Relaxed structures: R-3m CaGa2As2(10-14) on Immm CsS(101)

3 cells of CaGa2As2(10-14) on 3 of CsS(101), with [3-2-1-1] along [10-1]; the film is strained by +2.3% and −2.5% in the plane and +0.3% along its normal. The learned potential PET-MAD placed the film on the substrate, for up to three pairs of terminations. DFT then relaxed up to 6 Å on each side of the interface, with the rest of the substrate held and the rest of the film rigid, and the same atoms of each slab alone.

The interface (48 As, 24 Ca, 30 Cs, 48 Ga and 30 S atoms), relaxed in r2SCAN+rVV10:
180
Lattice="-8.349 5.9651 0 -2.2182 -11.9301 0 0 0 57.6" pbc="T T F"
Cs -8.893 -7.159 7.159
Cs -2.587 -7.159 7.159
Cs -4.631 -1.194 7.159
S -5.819 -8.063 8.263
S -9.1 -3.815 8.278
S -2.795 -3.815 8.278
S -7.862 -2.098 8.263
S -1.557 -2.098 8.263
S -4.838 2.15 8.278
Cs -3.915 -10.714 9.43
Cs -5.958 -4.749 9.43
Cs -8.002 1.216 9.43
Cs -6.824 -8.635 11.526
Cs -8.867 -2.67 11.526
Cs -2.562 -2.67 11.526
S -3.697 -9.58 12.709
S -6.964 -5.328 12.709
S -5.74 -3.615 12.709
S -9.008 0.637 12.709
S -2.702 0.637 12.709
S -7.784 2.35 12.709
Cs -3.834 -6.271 13.884
Cs -5.877 -0.306 13.884
Cs -7.921 5.659 13.884
Cs -6.783 -4.164 15.977
Cs -8.826 1.801 15.977
Cs -2.521 1.801 15.977
S -4.876 -6.82 17.153
S -9.957 -5.107 17.153
S -3.652 -5.107 17.153
S -6.92 -0.855 17.153
S -0.614 -0.855 17.153
S -5.696 0.858 17.153
Cs -1.745 -7.763 18.328
Cs -3.789 -1.798 18.328
Cs -5.832 4.167 18.328
Cs -4.694 -5.656 20.421
Cs -6.738 0.309 20.421
Cs -0.432 0.309 20.421
S -2.788 -8.312 21.596
S -7.869 -6.599 21.596
S -1.564 -6.599 21.596
S -4.831 -2.347 21.596
S -3.607 -0.634 21.596
S -6.875 3.618 21.596
Cs -1.656 -3.325 21.916
Cs -7.941 -3.324 22.181
Cs -3.714 2.625 22.752
Cs -2.414 -7.373 25.003
Cs -6.451 4.513 25.031
S -1.334 -2.637 25.118
S -8.787 -4.128 25.219
Cs -4.456 -1.43 25.178
Cs -7.635 0.83 25.689
S -5.345 -8.511 26.048
Cs -5.677 -5.167 26.099
S -7.695 -2.554 26.058
S -4.593 1.929 26.098
Cs -1.231 0.626 26.207
S -2.453 -3.963 26.305
Ga -7.52 -3.031 28.456
Ga -2.569 -3.226 28.624
As -6.245 -0.942 28.886
Ca -4.435 -8.214 28.985
As -9.958 -2.99 28.973
Ca -5.469 1.828 28.977
As -8.419 2.584 29.015
As -7.229 -7.153 29.18
As -3.825 -5.33 29.152
Ca -9.202 -0.232 29.245
As -2.738 0.878 29.245
Ga -7.437 4.814 29.153
Ga -6.336 -4.828 29.611
Ga -3.803 -1.33 29.55
Ga -2.558 -11.116 29.712
Ga -8.246 2.257 31.54
Ga -6.961 -7.759 31.624
Ga -3.416 -5.724 31.593
As -6.934 -3.873 31.944
Ca -6.392 -0.931 31.927
As -4.465 -7.951 32.026
Ca -9.898 -2.869 31.991
As -5.804 1.959 32.016
As -3.542 -1.745 32.114
As -9.286 0.016 32.058
Ca -2.906 1.127 32.116
As -2.178 -11.691 32.171
Ga -8.064 -5.954 32.745
Ga -4.545 -3.954 32.74
Ga -1.088 -1.961 32.692
Ga -4.386 -8.119 34.515
Ga -9.213 -0.165 34.515
Ga -5.691 1.823 34.515
As -1.911 -8.346 35.036
As -6.738 -0.393 35.036
As -3.215 1.596 35.036
Ca -2.535 -11.214 35.119
Ca -7.362 -3.261 35.119
Ca -3.839 -1.272 35.119
As -7.99 -6.13 35.201
As -4.468 -4.142 35.201
As -0.945 -2.154 35.201
Ga -5.514 -6.359 35.721
Ga -1.991 -4.371 35.721
Ga -6.818 3.583 35.721
Ga -1.777 -8.523 37.538
Ga -6.603 -0.57 37.538
Ga -3.081 1.419 37.538
As -2.824 -10.739 38.058
Ca -8.274 -5.653 38.142
Ca -4.752 -3.665 38.142
As -7.65 -2.785 38.058
Ca -1.23 -1.676 38.142
As -4.128 -0.797 38.058
As -5.38 -6.534 38.223
As -1.858 -4.546 38.223
As -6.685 3.407 38.223
Ga -6.426 -8.751 38.743
Ga -2.904 -6.763 38.743
Ga -7.731 1.19 38.743
Ga -2.689 -10.916 40.56
Ga -7.516 -2.962 40.56
Ga -3.993 -0.974 40.56
As -8.563 -5.178 41.081
As -5.04 -3.19 41.081
As -1.518 -1.201 41.081
As -6.293 -8.927 41.245
As -2.771 -6.939 41.245
Ca -5.665 -6.057 41.164
Ca -2.142 -4.069 41.164
As -7.597 1.015 41.245
Ca -6.969 3.884 41.164
Ga -3.817 -9.156 41.766
Ga -8.643 -1.202 41.766
Ga -5.121 0.786 41.766
Ga -8.428 -5.355 43.582
Ga -4.906 -3.367 43.582
Ga -1.383 -1.378 43.582
As -5.953 -5.582 44.103
As -2.431 -3.594 44.103
As -7.257 4.359 44.103
Ca -6.577 -8.45 44.186
Ca -3.055 -6.462 44.186
Ca -7.881 1.492 44.186
As -3.683 -9.331 44.268
As -8.51 -1.378 44.268
As -4.987 0.61 44.268
Ga -9.556 -3.595 44.788
Ga -6.033 -1.607 44.788
Ga -2.511 0.382 44.788
Ga -5.841 -5.783 46.593
Ga -2.319 -3.795 46.593
Ga -7.145 4.158 46.593
As -6.893 -7.996 47.097
As -3.37 -6.008 47.097
As -8.197 1.946 47.097
Ca -4.009 -8.861 47.233
Ca -8.835 -0.907 47.233
Ca -5.313 1.081 47.233
As -9.444 -3.787 47.279
As -5.922 -1.799 47.279
As -2.399 0.19 47.279
Ga -10.496 -5.996 47.797
Ga -6.974 -4.008 47.797
Ga -3.451 -2.02 47.797
Ga -6.674 -8.354 49.62
Ga -3.151 -6.365 49.62
Ga -7.978 1.588 49.62
As -4.274 -8.469 50.217
Ca -9.796 -3.294 50.195
Ca -6.273 -1.306 50.195
As -9.101 -0.516 50.217
Ca -2.751 0.683 50.195
As -5.578 1.472 50.217
Ga -7.945 -6.402 50.322
Ga -4.422 -4.414 50.322
Ga -0.9 -2.425 50.322
As -6.887 -4.18 50.371
As -3.364 -2.191 50.371
As -8.191 5.762 50.371

The strained slab of R-3m CaGa2As2(10-14) alone (48 As, 24 Ca and 48 Ga atoms), relaxed in r2SCAN+rVV10:
120
Lattice="-8.349 5.9651 0 -2.2182 -11.9301 0 0 0 34.56" pbc="T T F"
As -7.088 -7.457 6.598
As -3.566 -5.469 6.598
As -8.392 2.484 6.598
Ca -4.176 -8.343 6.75
Ga -6.034 -5.228 6.651
As -9.701 -3.161 6.7
Ga -2.512 -3.239 6.651
As -6.179 -1.172 6.7
Ca -9.003 -0.389 6.75
As -2.656 0.816 6.7
Ca -5.48 1.599 6.75
Ga -7.339 4.714 6.651
Ga -2.475 -11.233 7.291
Ga -7.301 -3.279 7.291
Ga -3.779 -1.291 7.291
Ga -6.954 -7.666 9.159
Ga -3.431 -5.678 9.159
Ga -8.258 2.275 9.159
As -4.485 -7.896 9.652
Ca -9.924 -2.825 9.688
Ca -6.402 -0.836 9.688
As -9.312 0.058 9.652
Ca -2.879 1.152 9.688
As -5.79 2.046 9.652
As -2.206 -11.652 9.803
As -7.033 -3.699 9.803
As -3.51 -1.71 9.803
Ga -8.095 -5.901 10.344
Ga -4.573 -3.912 10.344
Ga -1.05 -1.924 10.344
Ga -4.387 -8.072 12.145
Ga -9.214 -0.119 12.145
Ga -5.692 1.87 12.145
Ca -2.536 -11.167 12.749
As -1.912 -8.3 12.666
Ca -7.363 -3.214 12.749
Ca -3.84 -1.226 12.749
As -6.739 -0.346 12.666
As -3.216 1.642 12.666
As -7.991 -6.084 12.83
As -4.469 -4.095 12.83
As -0.946 -2.107 12.83
Ga -5.515 -6.312 13.351
Ga -1.992 -4.324 13.351
Ga -6.819 3.63 13.351
Ga -1.778 -8.476 15.167
Ga -6.604 -0.523 15.167
Ga -3.082 1.465 15.167
As -2.825 -10.692 15.688
As -7.651 -2.739 15.688
As -4.129 -0.75 15.688
Ca -8.275 -5.607 15.771
Ca -4.753 -3.618 15.771
Ca -1.23 -1.63 15.771
As -5.381 -6.488 15.853
As -1.859 -4.5 15.853
As -6.686 3.454 15.853
Ga -6.427 -8.705 16.373
Ga -2.905 -6.717 16.373
Ga -7.731 1.237 16.373
Ga -2.69 -10.869 18.189
Ga -7.517 -2.916 18.189
Ga -3.994 -0.927 18.189
As -8.564 -5.131 18.71
As -5.041 -3.143 18.71
As -1.519 -1.155 18.71
Ca -5.665 -6.011 18.793
Ca -2.143 -4.022 18.793
Ca -6.97 3.931 18.793
As -6.294 -8.88 18.875
As -2.772 -6.892 18.875
As -7.598 1.061 18.875
Ga -3.817 -9.109 19.395
Ga -8.644 -1.156 19.395
Ga -5.122 0.833 19.395
Ga -8.429 -5.308 21.211
Ga -4.907 -3.32 21.211
Ga -1.384 -1.332 21.211
As -5.954 -5.536 21.732
As -2.432 -3.547 21.732
As -7.258 4.406 21.732
Ca -6.578 -8.403 21.815
Ca -3.056 -6.415 21.815
Ca -7.882 1.538 21.815
As -3.684 -9.285 21.897
As -8.511 -1.331 21.897
As -4.988 0.657 21.897
Ga -9.556 -3.548 22.417
Ga -6.034 -1.56 22.417
Ga -2.512 0.428 22.417
Ga -5.842 -5.737 24.222
Ga -2.32 -3.748 24.222
Ga -7.146 4.205 24.222
As -6.894 -7.95 24.726
As -3.371 -5.961 24.726
As -8.198 1.992 24.726
Ca -4.01 -8.814 24.862
As -9.445 -3.741 24.908
As -5.923 -1.752 24.908
Ca -8.836 -0.861 24.862
As -2.4 0.236 24.908
Ca -5.314 1.128 24.862
Ga -10.497 -5.95 25.426
Ga -6.974 -3.961 25.426
Ga -3.452 -1.973 25.426
Ga -6.675 -8.307 27.249
Ga -3.152 -6.319 27.249
Ga -7.979 1.635 27.249
As -4.275 -8.423 27.847
Ca -9.797 -3.248 27.824
Ca -6.274 -1.259 27.824
As -9.101 -0.469 27.847
Ca -2.752 0.729 27.824
As -5.579 1.519 27.847
Ga -7.946 -6.356 27.951
Ga -4.423 -4.367 27.951
As -6.888 -4.133 28.001
Ga -0.901 -2.379 27.951
As -3.365 -2.145 28.001
As -8.192 5.809 28.001
